Relaxed structures: P63/mmc AuSn(10-10) on I-42d AgInSe2(101)

5 cells of AuSn(10-10) on 3 of AgInSe2(101), with [1-213] along [11-1]; the film is strained by +3.8% and −2.8% in the plane and −0.5% along its normal. The learned potential PET-MAD placed the film on the substrate, for up to three pairs of terminations. DFT then relaxed up to 6 Å on each side of the interface, with the rest of the substrate held and the rest of the film rigid, and the same atoms of each slab alone.

The interface (30 Ag, 40 Au, 30 In, 60 Se and 40 Sn atoms), relaxed in r2SCAN+rVV10:
200
Lattice="-3.0641 6.639 0 -15.3207 -6.639 0 0 0 53.76" pbc="T T F"
Se -16.705 -1.464 6.606
Se -10.577 -1.464 6.606
Se -4.449 -1.464 6.606
Se -13.827 -3.959 7.518
Se -10.763 2.68 7.518
Se -4.635 2.68 7.518
In -15.72 0.447 7.894
In -9.591 0.447 7.894
In -3.463 0.447 7.894
In -12.275 -2.094 8.418
In -6.147 -2.094 8.418
In -3.083 4.545 8.418
Se -13.608 0.036 9.267
Se -7.48 0.036 9.267
Se -1.351 0.036 9.267
Ag -15.093 -4.461 9.75
Ag -12.028 2.178 9.75
Ag -5.9 2.178 9.75
Se -16.917 -2.676 10.502
Se -10.789 -2.676 10.502
Se -7.725 3.963 10.502
Ag -15.336 -0.668 11.145
Ag -9.208 -0.668 11.145
Ag -3.079 -0.668 11.145
Se -13.789 -5.259 11.902
Se -10.725 1.38 11.902
Se -4.596 1.38 11.902
In -12.257 -3.261 12.553
In -9.192 3.378 12.553
In -3.064 3.378 12.553
Se -13.756 -1.247 13.232
Se -7.628 -1.247 13.232
Se -4.564 5.392 13.232
In -15.321 -5.873 13.912
In -12.257 0.766 13.912
In -6.128 0.766 13.912
Se -10.725 -3.875 14.563
Se -7.66 2.764 14.563
Se -1.532 2.764 14.563
Ag -15.321 -1.846 15.271
Ag -9.192 -1.846 15.271
Ag -6.128 4.793 15.271
Se -16.885 0.167 15.95
Se -10.757 0.167 15.95
Se -4.629 0.167 15.95
Ag -12.257 -4.459 16.63
Ag -9.192 2.18 16.63
Ag -3.064 2.18 16.63
Se -13.789 -2.43 17.338
Se -7.66 -2.43 17.338
Se -4.596 4.209 17.338
In -12.257 -0.432 17.989
In -6.128 -0.432 17.989
In -3.064 6.207 17.989
Se -13.756 1.581 18.669
Se -7.628 1.581 18.669
Se -1.5 1.581 18.669
In -15.321 -3.045 19.348
In -9.192 -3.045 19.348
In -6.128 3.594 19.348
Se -16.853 -1.046 19.999
Se -10.725 -1.046 19.999
Se -4.596 -1.046 19.999
Ag -15.321 0.982 20.707
Ag -9.192 0.982 20.707
Ag -3.064 0.982 20.707
Se -13.821 -3.644 21.387
Se -10.757 2.995 21.387
Se -4.629 2.995 21.387
Ag -12.257 -1.63 22.067
Ag -6.128 -1.63 22.067
Ag -3.064 5.009 22.067
Se -13.789 0.398 22.775
Se -7.66 0.398 22.775
Se -1.532 0.398 22.775
In -15.321 -4.243 23.426
In -12.257 2.396 23.426
In -6.128 2.396 23.426
Se -16.82 -2.229 24.105
Se -10.692 -2.229 24.105
Se -7.628 4.41 24.105
In -15.321 -0.216 24.785
In -9.192 -0.216 24.785
In -3.064 -0.216 24.785
Se -13.789 -4.857 25.436
Se -10.725 1.782 25.436
Se -4.596 1.782 25.436
Ag -12.257 -2.828 26.144
Ag -9.192 3.81 26.144
Ag -3.064 3.811 26.144
Se -13.821 -0.815 26.824
Se -7.693 -0.815 26.824
Se -4.629 5.824 26.824
Ag -15.321 -5.441 27.503
Ag -12.257 1.198 27.503
Ag -6.128 1.198 27.503
Se -10.682 -3.389 28.148
Se -16.771 -3.326 28.118
Se -7.609 3.241 28.114
In -9.199 -1.37 28.891
In -15.354 -1.272 28.88
In -6.129 5.24 28.873
Se -10.841 0.524 29.626
Se -4.57 0.597 29.568
Se -16.951 0.615 29.704
In -9.299 2.602 29.961
In -3.019 2.638 30.036
In -12.269 -3.996 30.107
Se -13.594 -1.806 30.74
Se -7.466 -1.909 30.767
Se -4.649 4.497 30.912
Ag -5.682 0.054 31.95
Se -7.858 1.596 31.854
Se -1.432 2.034 31.983
Se -10.729 -4.623 32.128
Ag -3.149 6.342 32.112
Ag -11.782 0.071 32.181
Ag -8.534 -3.253 32.783
Ag -14.905 -2.793 32.75
Ag -5.746 2.946 32.802
Sn -11.77 -2.558 33.65
Sn -16.276 -0.33 33.748
Sn -4.629 -1.643 33.798
Sn -9.675 1.349 33.809
Sn -3.081 2.556 33.999
Au -5.206 0.95 34.775
Au -9.51 -1.518 34.948
Au -3.255 5.277 34.861
Au -13.622 -4.016 35.02
Au -6.924 -2.706 35
Au -11.826 0.034 35.058
Au -14.384 1.095 35.101
Au -16.183 -2.873 35.236
Au -2.651 -0.111 35.151
Au -7.49 2.492 35.225
Sn -7.34 -0.155 36.142
Sn -15.724 -5.484 36.152
Sn -13.99 -1.429 36.237
Sn -12.3 2.63 36.176
Sn -5.423 3.978 36.257
Sn -4.029 0.689 37.446
Sn -12.468 -4.679 37.521
Sn -17.441 -1.961 37.492
Sn -10.666 -0.701 37.472
Sn -8.868 3.348 37.518
Au -1.788 1.926 38.643
Au -14.644 -5.973 38.737
Au -10.331 -3.311 38.693
Au -15.262 -0.692 38.711
Au -6.089 -0.647 38.743
Au -8.532 0.64 38.664
Au -10.975 1.954 38.695
Au -4.209 3.308 38.745
Au -6.687 4.664 38.693
Au -12.799 -2.011 38.753
Sn -14.954 -3.339 39.925
Sn -8.213 -2.011 39.925
Sn -13.116 0.644 39.925
Sn -6.375 1.972 39.925
Sn -4.536 5.956 39.925
Sn -11.585 -2.676 41.19
Sn -4.843 -1.349 41.19
Sn -16.487 -0.021 41.19
Sn -9.746 1.307 41.19
Sn -3.005 2.635 41.19
Au -13.727 -4.004 42.423
Au -16.177 -2.675 42.424
Au -6.986 -2.676 42.423
Au -9.436 -1.348 42.424
Au -11.889 -0.02 42.423
Au -2.695 -0.02 42.424
Au -14.338 1.308 42.424
Au -5.148 1.307 42.423
Au -7.597 2.636 42.424
Au -3.309 5.291 42.423
Sn -15.874 -5.329 43.564
Sn -14.036 -1.346 43.564
Sn -7.294 -0.018 43.564
Sn -12.197 2.637 43.564
Sn -5.456 3.965 43.564
Sn -12.494 -4.648 44.968
Sn -17.397 -1.993 44.968
Sn -10.656 -0.665 44.968
Sn -3.914 0.663 44.968
Sn -8.817 3.318 44.968
Au -14.646 -6.01 46.048
Au -10.34 -3.285 46.05
Au -12.807 -2.027 46.048
Au -6.066 -0.699 46.048
Au -15.242 -0.629 46.05
Au -8.501 0.698 46.05
Au -10.969 1.957 46.048
Au -1.76 2.026 46.05
Au -4.228 3.284 46.048
Au -6.663 4.682 46.05
Sn -14.946 -3.318 47.196
Sn -8.205 -1.99 47.196
Sn -13.107 0.666 47.196
Sn -6.366 1.993 47.196
Sn -4.528 5.977 47.196

The strained slab of P63/mmc AuSn(10-10) alone (40 Au and 40 Sn atoms), relaxed in r2SCAN+rVV10:
80
Lattice="-3.0641 6.639 0 -15.3207 -6.639 0 0 0 26.88" pbc="T T F"
Sn -11.626 -2.655 6.763
Sn -4.885 -1.326 6.763
Sn -16.529 0.002 6.762
Sn -9.785 1.326 6.763
Sn -3.046 2.657 6.763
Au -13.744 -3.924 7.975
Au -16.252 -2.712 7.974
Au -7.003 -2.597 7.975
Au -9.511 -1.384 7.974
Au -2.77 -0.056 7.974
Au -11.905 0.059 7.975
Au -14.414 1.271 7.974
Au -5.164 1.387 7.975
Au -7.672 2.6 7.974
Au -3.325 5.37 7.976
Sn -15.918 -5.31 9.003
Sn -14.079 -1.327 9.003
Sn -7.338 0 9.002
Sn -12.241 2.656 9.003
Sn -5.499 3.984 9.003
Sn -12.55 -4.658 10.417
Sn -17.452 -2.003 10.417
Sn -10.711 -0.675 10.417
Sn -3.971 0.653 10.417
Sn -8.873 3.308 10.417
Au -14.704 -5.98 11.591
Au -10.398 -3.338 11.591
Au -12.866 -1.997 11.591
Au -15.301 -0.682 11.591
Au -6.125 -0.669 11.591
Au -8.559 0.646 11.591
Au -11.027 1.986 11.591
Au -1.818 1.974 11.591
Au -4.286 3.315 11.591
Au -6.721 4.629 11.591
Sn -15.003 -3.334 12.797
Sn -8.262 -2.006 12.797
Sn -13.165 0.65 12.797
Sn -6.424 1.977 12.797
Sn -4.585 5.961 12.797
Sn -11.634 -2.671 14.062
Sn -4.893 -1.343 14.062
Sn -16.536 -0.016 14.062
Sn -9.795 1.312 14.062
Sn -3.054 2.64 14.062
Au -13.776 -3.999 15.296
Au -16.226 -2.67 15.297
Au -7.035 -2.671 15.296
Au -9.485 -1.342 15.297
Au -11.938 -0.015 15.296
Au -2.744 -0.015 15.297
Au -14.387 1.313 15.297
Au -5.197 1.313 15.296
Au -7.646 2.641 15.297
Au -3.358 5.296 15.296
Sn -15.923 -5.324 16.437
Sn -14.085 -1.341 16.437
Sn -7.343 -0.013 16.437
Sn -12.246 2.643 16.437
Sn -5.505 3.97 16.437
Sn -12.543 -4.643 17.841
Sn -17.446 -1.987 17.841
Sn -10.705 -0.66 17.841
Sn -3.964 0.668 17.841
Sn -8.866 3.324 17.841
Au -14.695 -6.005 18.921
Au -10.389 -3.28 18.922
Au -12.857 -2.022 18.921
Au -6.115 -0.694 18.921
Au -15.291 -0.624 18.922
Au -8.55 0.704 18.922
Au -11.018 1.962 18.921
Au -1.809 2.032 18.922
Au -4.277 3.29 18.921
Au -6.712 4.687 18.922
Sn -14.995 -3.312 20.069
Sn -8.254 -1.985 20.069
Sn -13.157 0.671 20.069
Sn -6.415 1.999 20.069
Sn -4.577 5.982 20.069

The interface (30 Ag, 40 Au, 30 In, 60 Se and 40 Sn atoms), relaxed in r2SCAN+rVV10:
200
Lattice="-3.0641 6.639 0 -15.3207 -6.639 0 0 0 56" pbc="T T F"
Se -14.224 1.218 7.588
Se -8.095 1.218 7.588
Se -1.967 1.218 7.588
Ag -12.378 -0.261 8.293
Ag -6.25 -0.261 8.293
Ag -3.186 6.378 8.293
Ag -15.635 -4.095 9.015
Ag -9.507 -4.095 9.015
Ag -6.442 2.544 9.015
Se -16.691 -1.578 9.359
Se -10.563 -1.578 9.359
Se -4.435 -1.578 9.359
In -15.222 0.571 9.857
In -9.094 0.571 9.857
In -2.965 0.571 9.857
Se -13.687 -4.095 10.683
Se -10.623 2.544 10.683
Se -4.495 2.544 10.683
In -12.236 -2.016 11.32
In -6.108 -2.016 11.32
In -3.044 4.623 11.32
Se -13.793 -0.053 11.962
Se -7.665 -0.053 11.962
Se -1.537 -0.053 11.962
Ag -15.321 -4.675 12.673
Ag -12.257 1.964 12.673
Ag -6.128 1.964 12.673
Se -16.885 -2.661 13.353
Se -10.757 -2.661 13.353
Se -7.693 3.977 13.353
Ag -15.321 -0.648 14.032
Ag -9.192 -0.648 14.032
Ag -3.064 -0.648 14.032
Se -13.789 -5.259 14.741
Se -10.725 1.38 14.741
Se -4.596 1.38 14.741
In -12.257 -3.261 15.391
In -9.192 3.378 15.391
In -3.064 3.378 15.391
Se -13.756 -1.247 16.071
Se -7.628 -1.247 16.071
Se -4.564 5.392 16.071
In -15.321 -5.873 16.75
In -12.257 0.766 16.75
In -6.128 0.766 16.75
Se -10.725 -3.875 17.401
Se -7.66 2.764 17.401
Se -1.532 2.764 17.401
Ag -15.321 -1.846 18.11
Ag -9.192 -1.846 18.11
Ag -6.128 4.793 18.11
Se -16.885 0.167 18.789
Se -10.757 0.167 18.789
Se -4.629 0.167 18.789
Ag -12.257 -4.459 19.469
Ag -9.192 2.18 19.469
Ag -3.064 2.18 19.469
Se -13.789 -2.43 20.177
Se -7.66 -2.43 20.177
Se -4.596 4.209 20.177
In -12.257 -0.432 20.828
In -6.128 -0.432 20.828
In -3.064 6.207 20.828
Se -13.756 1.581 21.507
Se -7.628 1.581 21.507
Se -1.5 1.581 21.507
In -15.321 -3.045 22.187
In -9.192 -3.045 22.187
In -6.128 3.594 22.187
Se -16.853 -1.046 22.838
Se -10.725 -1.046 22.838
Se -4.596 -1.046 22.838
Ag -15.321 0.982 23.546
Ag -9.192 0.982 23.546
Ag -3.064 0.982 23.546
Se -13.821 -3.644 24.226
Se -10.757 2.995 24.226
Se -4.629 2.995 24.226
Ag -12.257 -1.63 24.905
Ag -6.128 -1.63 24.905
Ag -3.064 5.009 24.905
Se -13.789 0.398 25.614
Se -7.66 0.398 25.614
Se -1.532 0.398 25.614
In -15.321 -4.243 26.264
In -12.257 2.396 26.264
In -6.128 2.396 26.264
Se -16.82 -2.229 26.944
Se -10.692 -2.229 26.944
Se -7.628 4.41 26.944
In -15.321 -0.216 27.623
In -9.192 -0.216 27.623
In -3.064 -0.216 27.623
Se -13.789 -4.857 28.274
Se -10.725 1.782 28.274
Se -4.596 1.782 28.274
Ag -9.171 3.818 29.048
Ag -3.118 3.847 28.955
Ag -12.188 -2.856 29.071
Se -13.753 -0.758 29.608
Se -7.745 -0.835 29.647
Se -4.598 5.869 29.641
Ag -14.971 -5.633 30.499
Ag -5.838 0.917 30.469
Ag -12.019 1.154 30.482
Se -16.706 -3.609 30.776
Se -7.582 2.921 30.972
Se -10.725 -3.611 31.154
In -15.365 -1.528 31.484
In -6.15 4.997 31.522
In -9.377 -1.436 31.616
Se -4.414 0.314 32.572
Se -16.838 0.263 32.658
Se -10.706 0.552 32.663
In -2.623 2.184 32.912
Se -7.131 -1.734 32.993
Se -13.317 -2.025 33.1
In -8.952 2.476 33.18
Se -4.248 4.312 33.268
In -12.096 -4.447 33.357
Sn -12.362 2.372 34.969
Sn -0.981 1.213 35.074
Sn -7.579 -0.467 35.254
Sn -5.865 3.815 35.304
Sn -14.449 -1.48 35.363
Au -8.094 2.258 35.711
Au -14.699 1.313 35.988
Au -9.825 -1.628 36.239
Au -16.621 -2.788 36.263
Au -3.062 -0.141 36.302
Au -5.535 1.125 36.316
Au -14.2 -4.235 36.386
Au -12.263 -0.213 36.403
Au -3.705 5.162 36.458
Au -7.305 -3.001 36.575
Sn -11.978 -2.874 37.382
Sn -10.059 1.04 37.42
Sn -3.384 2.473 37.385
Sn -5.208 -1.491 37.453
Sn -16.848 -0.116 37.452
Sn -6.908 1.949 38.623
Sn -13.624 0.665 38.667
Sn -15.361 -3.429 38.809
Sn -8.63 -2.115 38.846
Sn -1.87 -0.76 38.856
Au -13.199 -2.047 39.906
Au -15.662 -0.772 39.946
Au -6.459 -0.697 39.893
Au -11.417 1.847 39.926
Au -4.694 3.153 39.916
Au -15.053 -6.056 39.961
Au -10.796 -3.407 39.976
Au -8.94 0.57 39.98
Au -2.215 1.929 39.975
Au -7.104 4.545 39.971
Sn -12.932 -4.741 41.161
Sn -11.094 -0.758 41.161
Sn -4.353 0.57 41.161
Sn -9.255 3.225 41.161
Sn -2.514 4.553 41.161
Sn -9.563 -4.079 42.426
Sn -14.465 -1.423 42.426
Sn -7.724 -0.095 42.426
Sn -0.983 1.232 42.426
Sn -5.886 3.888 42.426
Au -14.155 -4.078 43.661
Au -16.608 -2.751 43.659
Au -7.414 -2.75 43.661
Au -9.867 -1.423 43.659
Au -12.316 -0.094 43.661
Au -3.126 -0.095 43.659
Au -14.77 1.233 43.659
Au -5.575 1.233 43.661
Au -8.028 2.561 43.659
Au -3.737 5.217 43.661
Sn -12.014 -2.748 44.8
Sn -5.272 -1.421 44.8
Sn -16.916 -0.093 44.8
Sn -10.175 1.235 44.8
Sn -3.434 2.563 44.8
Sn -15.375 -3.395 46.204
Sn -8.634 -2.067 46.204
Sn -1.893 -0.74 46.204
Sn -13.536 0.588 46.204
Sn -6.795 1.916 46.204
Au -15.059 -6.015 47.286
Au -10.785 -3.429 47.285
Au -13.22 -2.032 47.286
Au -15.688 -0.774 47.285
Au -6.479 -0.704 47.286
Au -8.947 0.554 47.285
Au -2.206 1.882 47.285
Au -11.382 1.952 47.286
Au -4.641 3.28 47.286
Au -7.108 4.538 47.285
Sn -12.924 -4.72 48.433
Sn -11.085 -0.737 48.433
Sn -4.344 0.591 48.433
Sn -9.247 3.247 48.433
Sn -2.506 4.574 48.433
